Relaxed point defects in ZrMo2O8 (C2/m)

Each is one defect in a periodic cell, named by the atoms that it adds and removes. Nearby atoms may have rearranged, and its site needn't be the most stable one. Unless it was free, the lattice is the bulk crystal's, which may come from another functional.

One Zr vacancy (Mo12O48Zr5, charge +4), loosely relaxed in HSE06:
65
Lattice="9.7102 0 -0.1795 4.8551 9.0364 -0.0897 -0.62 0 10.7455" pbc="T T T"
O 0.846 0.738 0.257
O 8.666 4.227 0.34
O 3.749 4.774 0.404
O 12.925 7.743 0.404
O 8.016 1.324 0.505
O 8.398 7.435 0.907
O 3.529 1.574 1.033
O 1.258 0.019 1.14
Mo 12.726 6.122 1.135
Mo 7.822 2.936 1.235
O 10.971 5.93 1.218
O 6.058 3.148 1.258
O 10.959 3.173 1.728
Mo 8.543 9.015 1.669
O 6.109 5.857 1.803
O 10.425 9.035 1.887
O 8.393 2.943 2.823
O 3.617 6.081 2.895
O 7.991 8.997 3.24
Mo 10.959 3.104 3.392
Mo 6.094 5.894 3.47
O 12.714 9.026 3.54
Mo 11.007 9.024 3.629
O 7.821 5.944 3.911
O 2.977 3.02 4.016
O 0.686 1.495 4.114
O 5.571 7.502 4.078
O 10.343 4.6 4.174
O 5.516 4.38 4.25
O 10.442 7.561 4.359
O 5.58 1.425 4.489
Zr 4.723 9.017 5.015
Zr 9.298 5.976 5.266
Zr 4.444 3.049 5.372
O 8.329 1.545 5.844
O 13.182 7.56 5.816
O 8.312 4.373 6.281
O 3.453 4.674 6.264
O 8.428 7.544 6.32
O 3.616 1.508 6.501
O 1.11 0.041 6.695
O 10.91 6.215 6.705
Mo 12.636 6.21 6.74
O 6.087 2.831 6.857
Mo 7.807 2.81 6.869
O 10.826 3.447 6.982
Mo 7.72 9.034 6.992
O 5.779 5.746 7.121
O 8.679 2.556 8.498
O 7.068 0.028 8.635
Mo 10.398 3.376 8.587
O 3.605 6.36 8.589
O 7.799 8.973 8.652
Mo 5.495 5.75 8.758
O 5.124 4.115 9.235
O 10.083 4.993 9.169
O 7.115 6.096 9.356
O 2.1 2.698 9.545
O 4.908 8.78 9.634
O 9.992 7.689 9.902
O 5.104 1.336 10.006
Mo 6.296 -0.001 10.104
O 5.29 7.714 10.094
Zr 8.839 6.065 10.526
Zr 3.934 2.935 10.597

One Zr vacancy (Mo12O48Zr5, charge +3, atomic moments summing to 0.8 μB), loosely relaxed in HSE06:
65
Lattice="9.7102 0 -0.1795 4.8551 9.0364 -0.0897 -0.62 0 10.7455" pbc="T T T"
Zr 9.382 6.144 -0.121
Zr 4.491 2.887 -0.03
O 8.067 1.365 0.409
O 8.681 4.323 0.529
O 13.052 7.669 0.504
O 3.74 4.61 0.734
O 3.625 1.489 1.009
O 8.444 7.424 1.015
O 11.047 5.892 1.184
Mo 7.865 2.937 1.288
O 6.133 3.198 1.256
Mo 12.777 6.051 1.338
O 10.775 2.994 1.712
O 10.772 9.026 1.735
O 5.744 6.043 1.836
Mo 7.953 9.003 1.767
O 6.296 9.02 1.884
O 8.308 2.841 2.906
O 3.368 6.06 3.168
Mo 10.946 3.035 3.379
Mo 10.885 9.03 3.443
O 3.71 0.006 3.47
Mo 6.08 5.971 3.49
O 7.842 5.978 3.699
O 12.629 9.009 3.653
O 2.988 3.042 3.848
O 10.325 4.537 4.11
O 5.511 4.471 4.249
O 10.457 7.453 4.185
O 0.708 1.506 4.308
O 5.625 1.576 4.272
O 5.561 7.475 4.27
Zr 9.338 6.044 5.102
Zr 4.57 9.032 5.065
Zr 4.488 2.964 5.214
O 13.178 7.477 5.908
O 8.314 1.526 5.99
O 8.249 4.406 6.103
O 3.413 4.601 6.224
O 8.396 7.517 6.231
O 3.553 1.468 6.302
O 5.933 9.025 6.647
O 10.873 6.127 6.66
O 6.014 2.867 6.776
Mo 7.741 2.915 6.833
Mo 2.892 6.096 6.935
Mo 7.701 9.02 6.89
O 10.624 3.378 7.059
O 5.794 5.622 7.171
O 8.427 2.781 8.531
O 3.069 0.011 8.639
O 3.588 6.226 8.636
Mo 10.296 3.358 8.685
O 12.113 8.857 8.75
Mo 5.459 5.67 8.794
O 9.983 4.986 9.178
O 5.14 4.048 9.316
O 5.025 9.035 9.255
O 2.184 2.958 9.524
O 7.053 6.091 9.454
O 5.474 7.977 9.802
O 0.614 1.059 9.885
O 5.202 1.305 9.974
O 10.039 7.735 9.972
Mo 11.361 8.865 10.215

One Zr vacancy (Mo12O48Zr5, charge +2), loosely relaxed in HSE06:
65
Lattice="9.7102 0 -0.1795 4.8551 9.0364 -0.0897 -0.62 0 10.7455" pbc="T T T"
Zr 9.429 6.137 -0.108
Zr 4.576 2.856 -0.022
O 8.13 1.326 0.543
O 8.706 4.269 0.465
O 12.981 7.685 0.471
O 3.832 4.723 0.564
O 8.47 7.446 0.998
O 3.615 1.555 1.09
O 11.031 5.838 1.226
Mo 12.775 6.087 1.229
Mo 7.921 2.912 1.309
O 6.176 3.17 1.304
O 10.838 3.009 1.7
O 10.706 9.016 1.741
O 5.965 5.996 1.79
O 6.307 9.018 1.83
Mo 7.967 9.018 1.76
O 8.443 2.898 2.928
O 3.578 6.093 3.03
Mo 10.894 3.042 3.373
O 8.537 9.017 3.393
Mo 10.846 9.018 3.448
Mo 6.04 5.958 3.463
O 12.594 9.019 3.635
O 7.785 5.957 3.814
O 2.927 3.046 3.917
O 10.321 4.564 4.118
O 5.476 4.435 4.214
O 10.445 7.444 4.206
O 5.563 7.514 4.2
O 0.708 1.481 4.284
O 5.588 1.556 4.292
Zr 4.55 9.02 5.023
Zr 9.32 6.032 5.134
Zr 4.466 2.969 5.227
O 13.161 7.467 5.88
O 8.309 1.53 5.972
O 8.272 4.399 6.158
O 8.384 7.525 6.249
O 3.533 1.47 6.338
O 3.418 4.599 6.255
O 5.888 9.018 6.635
O 10.865 6.117 6.687
O 6.01 2.875 6.779
Mo 7.742 2.897 6.853
Mo 2.886 6.103 6.945
Mo 7.658 9.017 6.892
O 10.649 3.31 7.082
O 5.796 5.686 7.172
O 8.429 2.744 8.536
O 3.577 6.261 8.628
O 7.84 9.018 8.553
Mo 10.325 3.293 8.713
O 12.004 9.014 8.716
Mo 5.468 5.704 8.803
O 10.009 4.919 9.194
O 5.152 4.078 9.285
O 5.002 9.022 9.29
O 7.058 6.1 9.467
O 2.207 2.9 9.553
O 5.457 7.972 9.804
O 0.6 1.036 9.894
O 10.037 7.648 9.93
O 5.183 1.333 10.036
Mo 11.169 9.007 10.148

One Zr vacancy (Mo12O48Zr5, charge +1, atomic moments summing to 0.9 μB), loosely relaxed in HSE06:
65
Lattice="9.7102 0 -0.1795 4.8551 9.0364 -0.0897 -0.62 0 10.7455" pbc="T T T"
Zr 9.489 6.084 -0.122
Zr 4.636 2.907 -0.036
O 12.994 7.672 0.496
O 8.151 1.339 0.562
O 8.638 4.314 0.565
O 3.75 4.657 0.68
O 8.47 7.431 0.91
O 3.61 1.564 0.998
O 11.036 5.871 1.293
Mo 12.782 6.093 1.295
Mo 7.927 2.9 1.371
O 6.181 3.136 1.374
O 10.793 2.973 1.697
Mo 7.974 9.017 1.66
O 10.73 9.019 1.707
O 5.898 6.031 1.786
O 6.321 9.014 1.786
O 8.448 2.861 2.992
O 3.571 6.126 3.101
O 8.554 9.02 3.293
Mo 10.898 3.01 3.373
Mo 10.833 9.021 3.421
Mo 6.039 5.992 3.462
O 12.584 9.021 3.635
O 7.79 5.961 3.774
O 2.935 3.045 3.888
O 10.329 4.536 4.118
O 5.484 4.468 4.22
O 5.571 7.536 4.216
O 10.432 7.453 4.185
O 0.72 1.459 4.3
O 5.576 1.555 4.271
Zr 14.221 9.022 4.894
Zr 9.327 6.006 5.134
Zr 4.474 2.999 5.234
O 13.141 7.469 5.892
O 8.288 1.532 5.984
O 8.298 4.449 6.192
O 8.392 7.523 6.189
O 3.546 1.471 6.282
O 3.445 4.553 6.29
O 5.914 9.019 6.611
O 10.855 6.051 6.667
O 6.003 2.946 6.766
Mo 7.745 2.926 6.873
Mo 7.68 9.017 6.851
Mo 2.886 6.078 6.963
O 10.516 3.079 7.122
O 5.658 5.92 7.218
O 8.304 2.734 8.539
O 7.928 9.014 8.495
O 3.443 6.276 8.629
O 11.996 9.017 8.714
Mo 10.392 3.037 8.785
Mo 5.531 5.966 8.88
O 4.895 9.018 9.178
O 7.235 6.084 9.321
O 2.387 2.912 9.402
O 9.995 4.637 9.352
O 5.125 4.37 9.454
O 5.455 7.935 9.729
O 0.6 1.065 9.816
O 10.078 7.615 9.929
O 5.218 1.356 10.044
Mo 11.19 9.003 10.158

One Zr vacancy (Mo12O48Zr5), loosely relaxed in HSE06:
65
Lattice="9.7102 0 -0.1795 4.8551 9.0364 -0.0897 -0.62 0 10.7455" pbc="T T T"
O 8.649 4.535 0.621
O 8.581 7.505 0.608
O 13.123 7.753 0.7
O 3.643 1.519 0.813
O 8.247 1.477 0.83
O 3.778 4.545 0.778
O 11.182 5.926 1.099
O 6.237 3.234 1.362
Mo 7.987 3.086 1.483
Mo 3.203 6.08 1.541
Mo 8.037 9.001 1.485
O 6.122 0.016 1.638
O 10.575 2.892 1.699
O 6.393 8.959 1.729
O 5.575 6.168 1.882
O 8.34 3.088 3.146
O 8.737 9.003 3.073
O 3.314 6.045 3.224
Mo 6.094 0.032 3.422
Mo 10.868 2.957 3.362
Mo 6.051 6.066 3.509
O 7.813 6.102 3.592
O 7.812 0.023 3.743
O 2.928 2.921 3.748
O 10.408 4.546 4.028
O 10.517 7.53 4.091
O 5.638 1.559 4.182
O 5.529 4.521 4.205
O 0.62 1.491 4.376
O 5.484 7.483 4.398
Zr 9.403 6.031 5.019
Zr 14.169 9.02 5.141
Zr 4.429 3.04 5.164
O 8.294 4.545 5.968
O 8.233 1.533 6.072
O 8.42 7.543 6.076
O 3.626 1.445 6.213
O 3.417 4.466 6.175
O 13.03 7.675 6.152
O 10.888 5.999 6.415
O 5.964 3.079 6.625
O 1.153 0.029 6.777
Mo 7.709 3.068 6.759
Mo 7.779 9.012 6.839
Mo 2.926 6.03 6.96
O 10.395 2.946 7.106
O 5.2 6.093 7.279
O 8.102 3.099 8.42
O 8.14 8.982 8.467
O 2.904 5.939 8.629
Mo 10.45 2.99 8.784
Mo 5.811 5.787 8.88
O 7.616 5.969 8.908
O 7.778 0.335 9.188
O 9.172 0.335 9.153
O 2.466 2.832 9.281
O 5.245 4.156 9.428
O 10.113 4.61 9.365
O 9.724 1.5 9.748
O 5.227 6.939 9.923
O 10.401 7.739 9.859
O 5.412 1.34 10.13
Zr 8.982 6.06 10.423
Mo 6.492 0.031 10.552
Zr 4.086 3.003 10.633

One Zr vacancy (Mo12O48Zr5, charge -1, atomic moments summing to 0.8 μB), loosely relaxed in HSE06:
65
Lattice="9.7102 0 -0.1795 4.8551 9.0364 -0.0897 -0.62 0 10.7455" pbc="T T T"
O 8.649 4.411 0.586
O 13.017 7.674 0.62
O 8.212 1.401 0.664
O 8.519 7.435 0.736
O 3.579 1.493 0.773
O 3.732 4.502 0.756
O 11.116 5.854 1.172
Mo 12.856 6.027 1.329
Mo 7.971 2.979 1.41
O 6.214 3.149 1.372
Mo 8.004 8.99 1.523
O 5.96 0.036 1.735
O 10.71 2.9 1.736
O 6.351 8.94 1.699
O 5.624 6.09 1.847
O 8.396 2.96 3.061
O 3.767 0.016 3.238
O 3.373 6.028 3.189
Mo 10.899 2.953 3.404
Mo 6.019 0.027 3.455
Mo 6.026 6.029 3.493
O 7.787 6.057 3.627
O 7.763 0.008 3.731
O 2.947 2.952 3.866
O 10.36 4.522 4.072
O 10.444 7.49 4.083
O 5.601 1.572 4.242
O 5.526 4.495 4.24
O 0.659 1.446 4.347
O 5.473 7.48 4.338
Zr 9.377 6.019 5.048
Zr 14.136 9.01 5.059
Zr 4.475 3.022 5.252
O 8.273 1.554 6.047
O 8.249 4.571 6.048
O 8.415 7.539 6.112
O 13.036 7.665 6.107
O 3.429 4.473 6.229
O 3.63 1.452 6.314
O 10.888 6.017 6.434
O 1.131 0.022 6.706
O 6.027 3.038 6.721
Mo 7.78 3.048 6.831
Mo 7.737 9.001 6.858
O 10.355 3.144 7.015
Mo 2.926 6.045 6.963
O 5.217 6.106 7.27
O 8.212 3 8.492
O 8.003 8.944 8.503
O 2.935 5.976 8.636
Mo 10.575 3.083 8.7
Mo 5.758 5.886 8.91
O 7.423 0.009 8.968
O 7.565 5.971 8.964
O 0.397 1.092 9.147
O 2.585 2.917 9.12
O 10.148 4.651 9.364
O 5.206 4.278 9.532
O 5.201 7.141 9.851
O 10.234 7.625 9.867
O 5.36 1.338 10.05
O 9.974 1.718 10.111
Mo 11.336 8.991 10.231
Zr 8.965 6.076 10.453
Zr 4.129 2.926 10.623

One Zr vacancy (Mo12O48Zr5, charge -2), relaxed in HSE06:
65
Lattice="9.7102 0 -0.1795 4.8551 9.0364 -0.0897 -0.62 0 10.7455" pbc="T T T"
Zr 9.694 6.273 -0.177
Zr 4.835 2.988 -0.076
O 9.049 1.709 0.14
O 13.433 7.393 0.679
O 3.822 4.481 0.839
O 8.656 4.649 0.831
O 8.558 7.595 0.785
O 3.903 1.589 1.111
O 6.629 2.8 1.092
Mo 8.349 3.023 1.335
O 11.116 6.004 1.304
Mo 3.205 6.001 1.61
Mo 3.288 0.058 1.811
O 10.666 3.056 1.76
O 10.814 8.979 1.835
O 1.628 0.166 1.899
O 6.001 5.953 1.889
O 8.48 2.883 3.029
O 3.706 6.032 3.277
O 8.659 8.954 3.378
Mo 10.947 2.974 3.454
Mo 10.955 8.991 3.514
Mo 6.071 5.983 3.562
O 12.712 9.02 3.727
O 2.991 2.975 3.838
O 7.83 5.952 3.841
O 10.417 4.462 4.231
O 10.536 7.4 4.238
O 5.646 1.534 4.324
O 5.58 4.417 4.279
O 5.624 7.561 4.296
O 0.713 1.486 4.423
Zr 9.388 6.023 5.205
Zr 4.529 2.966 5.288
Zr 4.532 8.96 5.299
O 13.139 7.561 6.11
O 8.339 1.475 6.175
O 8.373 4.45 6.175
O 8.261 7.405 6.188
O 3.413 1.546 6.274
O 3.478 4.422 6.291
O 10.938 5.945 6.581
O 6.069 2.985 6.739
O 6.071 9.011 6.678
Mo 7.828 8.997 6.903
Mo 7.821 2.971 6.952
Mo 2.989 5.98 7.023
O 10.118 8.987 7.042
O 5.356 6.039 7.295
O 10.288 2.851 7.401
O 8.092 3.056 8.648
O 7.954 8.984 8.583
O 7.451 0.161 8.691
O 3.073 5.932 8.696
Mo 5.792 0.052 8.787
Mo 5.855 5.973 8.961
Mo 10.401 2.996 9.095
O 7.655 5.997 9.09
O 5.169 1.558 9.532
O 2.408 2.764 9.534
O 10.106 4.627 9.587
O 10.233 7.564 9.591
O 5.257 4.429 9.695
O 5.325 7.339 9.751
O 9.671 1.689 10.278

One Zr vacancy (Mo12O48Zr5, charge -3, atomic moments summing to 0.8 μB), relaxed in HSE06:
65
Lattice="9.7102 0 -0.1795 4.8551 9.0364 -0.0897 -0.62 0 10.7455" pbc="T T T"
O 13.424 7.318 0.599
O 8.555 7.554 0.642
O 8.602 4.615 0.742
O 3.746 1.524 0.811
O 8.559 1.725 0.753
O 3.739 4.441 0.814
Mo 3.095 0.014 1.423
O 1.269 0.067 1.38
O 11.099 6.027 1.374
O 6.254 3.051 1.486
Mo 8.049 3.099 1.546
Mo 3.184 5.965 1.593
O 10.871 3.084 1.793
O 6.076 6.023 1.87
O 10.625 9.006 1.865
O 8.051 8.983 3.023
O 8.599 3.05 3.203
O 3.764 6.029 3.24
Mo 10.925 3.046 3.47
Mo 6.071 6.011 3.548
Mo 11.033 9.024 3.503
O 7.931 0.004 3.722
O 2.973 3.021 3.942
O 7.822 5.997 3.899
O 10.481 4.616 4.216
O 5.518 1.461 4.315
O 5.591 4.428 4.251
O 5.623 7.591 4.254
O 10.392 7.562 4.262
O 0.754 1.465 4.354
Zr 4.534 3.025 5.312
Zr 9.378 6.009 5.262
Zr -0.241 0.002 5.391
O 13.196 7.582 6.049
O 8.321 1.413 6.169
O 3.473 1.584 6.34
O 3.497 4.475 6.3
O 8.4 4.532 6.262
O 8.34 7.462 6.274
O 6.135 3.007 6.641
O 10.979 6.034 6.604
O 6.151 9.031 6.653
Mo 7.889 2.96 6.957
Mo 3.032 6.046 7.022
Mo 3.053 0.011 7.084
O 5.284 0.019 7.318
O 10.224 2.897 7.261
O 5.416 6.044 7.25
O 7.942 2.954 8.633
O 3.169 6.039 8.694
O 12.399 9.033 8.716
O 3.079 0.026 8.77
Mo 5.946 6.004 8.908
Mo 5.889 0.003 8.961
O 7.735 5.994 8.984
Mo 1.097 3.015 9.077
O 2.884 3.043 9.097
O 10.224 4.553 9.642
O 5.386 4.486 9.728
O 5.465 7.402 9.682
O 10.234 7.516 9.674
O 5.382 1.514 9.796
O 0.647 1.653 9.939
Zr 9.132 6.007 10.531
Zr 4.31 3.052 10.632

One Zr vacancy (Mo12O48Zr5, charge -4), relaxed in HSE06:
65
Lattice="9.7102 0 -0.1795 4.8551 9.0364 -0.0897 -0.62 0 10.7455" pbc="T T T"
Zr 4.86 2.995 -0.086
O 13.395 7.319 0.588
O 8.541 1.687 0.731
O 8.599 4.575 0.73
O 8.579 7.517 0.737
O 3.749 1.521 0.841
O 3.724 4.444 0.834
O 11.085 6.012 1.378
O 6.247 3.034 1.471
Mo 8.041 3.061 1.53
Mo 3.227 0.002 1.648
Mo 3.169 5.972 1.602
O 1.566 0.016 1.774
O 10.83 3.04 1.783
O 10.862 9.02 1.765
O 6.01 6.016 1.864
O 8.582 3.005 3.193
O 8.653 9.024 3.212
O 3.737 6.057 3.254
Mo 10.936 9.031 3.447
Mo 10.921 3.012 3.456
Mo 6.066 6.035 3.538
O 7.834 0.008 3.825
O 7.827 6.021 3.834
O 2.974 3.013 3.9
O 10.464 4.574 4.199
O 10.488 7.468 4.199
O 5.621 1.567 4.264
O 5.589 4.47 4.265
O 5.618 7.595 4.286
O 0.756 1.458 4.394
Zr 9.396 6.03 5.195
Zr 4.547 3.006 5.268
Zr -0.308 0.001 5.376
O 13.187 7.576 6.084
O 8.33 1.439 6.201
O 8.352 4.564 6.196
O 8.325 7.472 6.2
O 3.463 1.568 6.275
O 3.48 4.464 6.263
O 6.116 3.013 6.633
O 10.964 6.018 6.572
O 6.116 9.031 6.659
Mo 7.876 3.005 6.934
Mo 3.016 0.005 7.026
Mo 3.018 6.021 7.011
O 10.205 2.989 7.222
O 5.299 0.009 7.258
O 5.369 6.02 7.274
O 7.929 3.036 8.607
O 3.101 0.012 8.708
O 3.118 5.992 8.685
O 12.371 9.035 8.714
Mo 5.854 0.004 8.917
Mo 10.766 3.067 8.876
Mo 5.897 5.984 8.94
O 7.691 6.005 9.006
O 2.85 3.031 9.101
O 10.207 4.592 9.65
O 10.194 7.519 9.637
O 5.351 1.53 9.728
O 5.399 7.374 9.713
O 5.335 4.479 9.758
O 0.543 1.713 9.878
Zr 9.078 6.051 10.562
